Relaxed crystal structures

SrZnCo(PO4)2 (P-1), relaxed in r2SCAN+U:
{"group": "P-1", "cell": {"a": 5.443, "b": 6.843, "c": 9.306, "alpha": 110.42, "beta": 101.87, "gamma": 98.04}, "sites": [["Sr", "2i", 0.2428, 0.2981, 0.0498], ["Zn", "2i", 0.0114, 0.1137, 0.3586], ["Co", "2i", 0.3628, 0.6502, 0.4417], ["P", "2i", 0.1594, 0.4776, 0.6994], ["P", "2i", 0.3977, 0.922, 0.2323], ["O", "2i", 0.0067, 0.2449, 0.5837], ["O", "2i", 0.0468, 0.3852, 0.3106], ["O", "2i", 0.1992, 0.9469, 0.1014], ["O", "2i", 0.2608, 0.5034, 0.8701], ["O", "2i", 0.3275, 0.0278, 0.7865], ["O", "2i", 0.336, 0.6978, 0.2334], ["O", "2i", 0.3736, 0.0869, 0.3929], ["O", "2i", 0.3818, 0.5487, 0.6345]]}

Na2CoP2O7 (P-421m), relaxed in r2SCAN+U:
{"group": "P-42_1m", "cell": {"a": 7.788, "c": 5.039}, "sites": [["Na", "4e", 0.1687, 0.6687, 0.4957], ["Co", "2a", 0, 0, 0], ["P", "4e", 0.3614, 0.8614, 0.0765], ["O", "2c", 0, 0.5, 0.8127], ["O", "4e", 0.3596, 0.8596, 0.7799], ["O", "8f", 0.0795, 0.1956, 0.7871]]}

BaCo2(PO4)2 (P-3), relaxed in r2SCAN+U:
{"group": "P-3", "cell": {"a": 5.341, "c": 8.11}, "sites": [["Ba", "1a", 0, 0, 0], ["Co", "2d", "1/3", "2/3", 0.3083], ["P", "2d", "1/3", "2/3", 0.7287], ["O", "2d", "1/3", "2/3", 0.5432], ["O", "6g", 0.0381, 0.4302, 0.7979]]}

MgCoP2O7 (C2), relaxed in r2SCAN+U:
{"group": "C2", "cell": {"a": 6.492, "b": 8.298, "c": 4.509, "beta": 103.4}, "sites": [["Mg", "2a", 0, 0, 0], ["Co", "2a", 0, 0.6224, 0], ["P", "4c", 0.2183, 0.3165, 0.4072], ["O", "2b", 0, 0.3363, 0.5], ["O", "4c", 0.1212, 0.8126, 0.2872], ["O", "4c", 0.2154, 0.1629, 0.2242], ["O", "4c", 0.2364, 0.4671, 0.2195]]}

CoAl2O4 (Fd-3m), relaxed in r2SCANh:
{"group": "Fd-3m", "origin": 2, "cell": {"a": 8.076}, "sites": [["Co", "8a", 0.125, 0.125, 0.125], ["Al", "16d", 0.5, 0.5, 0.5], ["O", "32e", 0.2645, 0.2645, 0.2645]]}

LiCoPO4 (Cc), relaxed in r2SCAN+U:
{"group": "Cc", "cell": {"a": 8.454, "b": 4.983, "c": 8.368, "beta": 107.59}, "sites": [["Li", "4a", 0, 0.1792, 0], ["Co", "4a", 0.2429, 0.312, 0.7442], ["P", "4a", 0.3703, 0.19, 0.1215], ["O", "4a", 0.0264, 0.191, 0.5895], ["O", "4a", 0.2183, 0.2504, 0.9689], ["O", "4a", 0.3376, 0.3199, 0.276], ["O", "4a", 0.3987, 0.1137, 0.6517]]}

ZnAl2O4 (Fd-3m), relaxed in r2SCAN+U:
{"group": "Fd-3m", "origin": 2, "cell": {"a": 8.079}, "sites": [["Zn", "8a", 0.125, 0.125, 0.125], ["Al", "16d", 0.5, 0.5, 0.5], ["O", "32e", 0.2641, 0.2641, 0.2641]]}
